Relaxed surfaces of BPSi2 (Pna21)

Miller indices refer to the conventional cell with roughly a = 6.0 Å, b = 7.1 Å, c = 5.7 Å. A slab's termination, or an adsorbate's site, needn't be the most stable one. Unless it was free, the lattice is the bulk crystal's, which may come from another functional.

A (110) slab (12 B, 12 P and 24 Si atoms), relaxed in r2SCAN with the first 16 atoms held:
48
Lattice="5.7746 0 0 0 9.2249 0 0 0 26.6616" pbc="T T F"
P 5.766 0.957 11.422
Si 2.295 0.904 11.624
B 2.874 8.216 11.815
Si 4.888 8.144 11.992
B 5.761 4.229 12.541
Si 2 4.044 12.587
Si 4.888 2.464 12.912
B 2.874 2.279 12.958
Si 2 7.589 13.507
B 5.761 7.517 13.683
Si 5.182 5.604 13.874
P 2.879 5.55 14.076
P 5.766 1.6 14.844
Si 2.295 1.808 14.821
Si 5.182 8.633 15.239
P 2.879 8.841 15.216
P 5.771 6.263 6.668
Si 2.113 6.119 7.317
B 2.967 4.421 7.437
Si 4.85 4.481 7.655
Si 1.94 0.059 8.204
Si 4.904 7.675 8.24
B 0.057 0.188 8.286
B 2.907 7.587 8.326
Si 1.996 3.628 8.936
B 0.014 3.572 9.121
Si 5.157 1.696 9.31
P 2.884 1.615 9.518
Si 2.276 7.115 10.227
P 5.753 6.89 10.257
Si 5.177 4.71 10.677
P 2.875 4.905 10.661
P 5.768 4.904 16
Si 2.292 4.824 16.168
B 2.867 2.921 16.396
Si 4.871 2.855 16.546
B 0.004 8.156 17.126
Si 2.021 8.045 17.19
B 2.9 6.263 17.506
Si 4.912 6.392 17.525
Si 4.981 0.398 18.148
Si 2.05 2.259 18.109
B 0.032 2.176 18.279
P 2.867 0.225 18.765
Si 2.084 5.32 18.984
Si 4.97 3.546 19.375
P 5.735 5.627 19.548
P 2.826 3.479 19.942

A (100) slab (8 B, 8 P and 16 Si atoms), relaxed in r2SCAN:
32
Lattice="5.7746 0 0 0 6.9868 0 0 0 24.0056" pbc="T T F"
P 2.841 6.16 6.757
Si 4.832 2.791 7.159
B 2.969 2.632 7.339
Si 4.926 5.972 7.362
Si 2.052 4.292 7.809
B 0.043 4.358 7.896
P 0.028 0.921 7.97
Si 2.335 0.957 8.107
Si 5.173 4.539 9.873
B 2.885 0.83 10.036
P 2.883 4.369 9.975
Si 4.89 0.678 10.12
Si 2.016 6.258 10.927
P 0.01 2.605 10.966
B 0.002 6.096 10.996
Si 2.311 2.431 11.093
Si 5.199 5.924 12.912
B 2.89 2.603 13.01
P 2.897 6.099 13.04
Si 4.904 2.765 13.078
Si 2.003 4.172 13.885
P 5.771 0.876 14.03
B 5.772 4.323 13.97
Si 2.286 1.046 14.133
Si 5.222 4.451 15.899
P 2.915 4.414 16.036
B 2.93 0.864 16.11
Si 4.939 0.798 16.196
Si 2.039 2.478 16.644
B 0.082 6.126 16.667
Si 1.945 6.284 16.847
P 5.728 2.667 17.249

A (120) slab (16 B, 16 P and 32 Si atoms), relaxed in r2SCAN:
64
Lattice="5.7746 0 0 0 13.9265 0 0 0 24.1947" pbc="T T F"
P 5.711 3.492 6.905
P 5.766 6.926 6.91
Si 1.978 13.886 6.853
Si 1.94 10.241 7.328
B 0.075 10.395 7.359
B 0.144 13.901 7.441
Si 2.031 3.675 7.481
Si 2.088 6.98 7.599
Si 4.925 8.767 7.921
Si 5.158 12.133 7.852
P 2.909 1.702 8.004
B 2.926 8.674 8.022
P 2.881 12.168 8.028
B 2.936 5.266 8.081
Si 5.21 1.658 8.151
Si 4.966 5.245 8.221
Si 1.996 5.202 9.941
Si 2.272 8.887 9.958
B 5.772 1.725 10.085
B 5.767 5.193 10.071
P 5.759 8.675 10.084
P 0 12.191 10.093
Si 2 1.549 10.16
Si 2.3 12.193 10.269
Si 5.2 3.459 10.881
Si 4.897 0.167 10.987
B 2.885 0.007 11.074
P 2.899 3.447 11.086
P 2.891 6.951 11.102
B 2.885 10.444 11.082
Si 5.196 6.75 11.198
Si 4.897 10.435 11.292
Si 2.01 10.407 12.903
Si 2.308 0.166 12.997
P 0.011 3.469 13.109
B 5.772 6.909 13.121
B 5.772 10.398 13.113
P 0.004 13.892 13.093
Si 2.009 6.749 13.208
Si 2.313 3.458 13.314
Si 5.187 8.65 13.926
Si 4.887 5.367 14.035
B 2.879 1.723 14.124
B 2.885 5.191 14.11
P 2.887 8.652 14.102
P 2.872 12.167 14.111
Si 5.159 11.956 14.236
Si 4.883 1.714 14.253
Si 2.079 1.671 15.973
Si 2.323 5.258 16.044
B 0.049 1.65 16.114
P 0.021 5.215 16.191
P 5.768 8.674 16.167
B 0.038 12.169 16.173
Si 2.271 8.709 16.343
Si 2.038 12.076 16.274
Si 4.975 13.862 16.596
Si 4.918 3.241 16.713
B 3.031 6.942 16.754
B 2.963 10.447 16.835
Si 4.827 10.601 16.867
P 2.824 3.424 17.29
Si 4.865 6.956 17.342
P 2.878 13.916 17.284

A (320) slab (24 B, 24 P and 48 Si atoms), relaxed in r2SCAN with the first 48 atoms held:
96
Lattice="5.7746 0 0 0 24.1758 0 0 0 24.2064" pbc="T T F"
Si 5.182 9.627 10.17
Si 2 11.645 10.183
Si 5.182 3.284 10.341
B 5.761 11.541 10.343
B 5.761 17.587 10.342
P 2.879 3.493 10.357
P 5.766 5.512 10.367
Si 2.295 5.72 10.383
P 2.879 9.536 10.358
B 2.874 15.593 10.383
Si 4.888 15.784 10.373
Si 2 17.397 10.351
B 2.874 21.639 10.381
P 5.766 23.645 10.366
Si 4.888 21.535 10.541
Si 2.295 23.554 10.555
Si 5.182 18.686 11.91
Si 2 20.705 11.924
B 2.874 0.477 12.124
Si 4.888 0.667 12.114
Si 2 2.28 12.092
B 5.761 2.471 12.082
B 2.874 6.523 12.122
P 5.766 8.528 12.107
Si 5.182 12.344 12.082
P 2.879 12.552 12.098
P 5.766 14.571 12.108
Si 2.295 14.779 12.124
P 2.879 18.595 12.099
B 5.761 20.6 12.084
Si 4.888 6.418 12.282
Si 2.295 8.437 12.296
Si 5.182 3.569 13.651
Si 2 5.588 13.665
P 2.879 3.479 13.84
B 5.761 5.484 13.825
Si 2 11.339 13.833
B 5.761 11.53 13.823
P 5.766 17.587 13.848
Si 5.182 21.403 13.823
P 2.879 21.611 13.839
P 5.766 23.63 13.848
B 2.874 9.536 13.864
Si 4.888 9.726 13.854
B 2.874 15.582 13.863
Si 2.295 23.839 13.865
Si 4.888 15.478 14.023
Si 2.295 17.496 14.036
P 0.006 5.581 6.72
Si 4.835 21.92 6.934
Si 1.956 23.348 7.016
B 2.97 3.628 7.097
B 2.984 21.733 7.113
B 0.089 23.54 7.092
Si 4.845 3.648 7.342
Si 2.124 5.315 7.327
Si 5.157 0.61 8.415
Si 1.999 2.566 8.414
Si 4.903 6.677 8.513
P 5.749 14.684 8.546
P 2.795 18.515 8.501
P 0.013 20.636 8.527
P 2.889 0.48 8.599
B 0.02 2.481 8.602
B 2.911 6.553 8.613
Si 2.306 20.752 8.65
Si 1.947 8.255 8.772
B 2.949 12.691 8.822
B 0.072 8.359 8.867
Si 2.114 14.378 9.046
Si 4.898 18.666 9.014
Si 4.81 12.728 9.092
Si 4.956 12.758 15.115
Si 4.94 6.618 15.156
Si 2.051 8.391 15.177
Si 2.032 2.149 15.397
Si 2.051 14.574 15.412
B 0.031 14.473 15.584
B 2.891 18.648 15.611
Si 4.902 18.756 15.635
B 5.766 20.547 15.578
B 2.931 0.46 15.666
P 5.7 2.609 15.702
P 2.802 6.378 15.711
P 2.842 12.445 15.677
Si 2.01 20.464 15.654
Si 4.936 0.444 15.787
P 5.688 8.611 15.762
Si 4.966 15.621 16.904
Si 2.077 17.422 16.866
Si 5.007 21.805 16.886
Si 1.933 23.457 16.897
B 0.069 23.494 17.109
P 2.824 15.43 17.445
P 5.729 17.624 17.479
P 2.883 21.522 17.475

A (110) slab (24 B, 24 P and 48 Si atoms), relaxed in r2SCAN:
96
Lattice="5.7746 0 0 0 18.4497 0 0 0 27.8248" pbc="T T F"
P 5.746 16.171 6.746
P 2.875 14.035 7.128
Si 2.092 16.088 7.387
Si 4.996 14.339 7.71
P 5.77 0.968 7.846
P 0.001 10.247 7.873
B 2.94 17.465 8.437
Si 2.095 0.793 8.519
Si 2.137 10.091 8.471
B 2.977 8.396 8.563
Si 4.962 17.419 8.582
Si 4.843 8.443 8.822
Si 2.029 13.304 9.17
B 0.018 13.41 9.19
Si 1.962 3.98 9.325
Si 4.93 2.392 9.404
B 0.09 4.115 9.438
B 2.933 2.265 9.451
Si 4.906 11.614 9.469
B 2.89 11.55 9.553
Si 2.012 7.571 10.052
Si 2.005 16.814 10.18
B 0.029 7.512 10.261
B 0 16.742 10.295
Si 5.183 5.629 10.46
Si 5.189 14.845 10.529
P 2.901 5.544 10.64
P 2.891 14.776 10.703
P 5.763 1.598 11.403
Si 2.272 1.855 11.354
Si 2.297 11.018 11.436
P 5.769 10.825 11.458
Si 5.191 8.625 11.835
P 2.888 8.813 11.803
P 2.898 18.107 11.838
Si 5.204 17.873 11.853
P 0.003 4.914 12.572
P 0.007 14.092 12.614
Si 2.302 4.87 12.77
Si 2.312 14.042 12.812
B 2.888 2.949 12.929
B 2.884 12.132 13.006
Si 4.903 2.875 13.111
Si 4.897 12.049 13.195
Si 2.018 7.986 13.747
B 0.001 8.153 13.702
Si 2.011 17.199 13.749
B 0.002 17.383 13.71
B 2.889 6.222 14.123
Si 4.905 6.388 14.078
B 2.889 15.441 14.115
Si 4.898 15.625 14.076
Si 2.009 2.325 14.63
Si 2.016 11.499 14.714
B 5.771 2.242 14.818
B 0.001 11.425 14.895
Si 5.199 0.332 15.012
Si 5.189 9.504 15.055
P 2.895 0.283 15.211
P 2.89 9.46 15.252
P 0.001 5.561 16.021
Si 2.303 5.75 15.99
P 0.011 14.717 15.987
Si 2.317 14.951 15.972
Si 5.184 3.356 16.389
P 2.882 3.549 16.367
P 2.876 12.776 16.422
Si 5.159 12.519 16.471
P 0.004 18.048 17.122
P 0.014 8.83 17.185
Si 2.301 17.979 17.295
Si 2.296 8.745 17.365
B 2.888 16.082 17.53
B 2.917 6.863 17.563
Si 4.893 16.01 17.645
Si 4.899 6.804 17.773
B 0.003 2.824 18.272
Si 2.018 2.761 18.356
B 2.977 10.259 18.387
Si 2.042 11.982 18.421
B 0.046 12.109 18.374
Si 4.849 10.394 18.5
B 2.905 0.964 18.635
Si 4.916 1.07 18.655
Si 1.955 5.931 19.002
Si 2.075 15.405 19.242
B 0.089 5.978 19.262
Si 4.982 13.581 19.306
Si 5.024 4.283 19.354
B 0.052 15.359 19.388
P 2.888 4.127 19.952
P 2.883 13.406 19.978
Si 2.108 0.035 20.115
Si 4.979 16.736 20.438
P 5.762 0.339 20.696
P 2.858 16.653 21.079
